Relaxed surfaces of ZnLiP (F-43m)

Miller indices refer to the conventional cell with roughly a = 5.8 Å. A slab's termination, or an adsorbate's site, needn't be the most stable one. Unless it was free, the lattice is the bulk crystal's, which may come from another functional.

A (211) slab (10 Li, 10 P and 10 Zn atoms), relaxed in r2SCAN with the first 12 atoms held:
30
Lattice="4.0344 0 0 0 9.8822 0 0 0 24.5417" pbc="T T F"
Zn 2.017 0 10.524
Li 2.017 4.941 10.524
P 2.017 7.412 10.524
Li 0 1.647 11.689
P 0 4.118 11.689
Zn 0 6.588 11.689
P 2.017 0.824 12.853
Zn 2.017 3.294 12.853
Li 2.017 8.235 12.853
Zn 0 0 14.018
Li 0 4.941 14.018
P 0 7.412 14.018
P 0 7.318 6.659
Li 0 4.801 6.793
Zn 2.017 6.592 7.631
Zn 0 9.059 7.98
Li 2.017 1.771 8.14
P 2.017 4.19 8.138
Li 0 6.487 9.194
Zn 0 3.417 9.298
P 0 0.916 9.366
Li 2.017 1.613 15.153
P 2.017 4.132 15.232
Zn 2.017 6.619 15.273
Zn 0 3.133 15.951
P 0 0.842 16.406
Li 0 8.081 16.383
Zn 2.017 9.655 17.114
P 2.017 7.404 17.559
Li 0 6.754 18.589
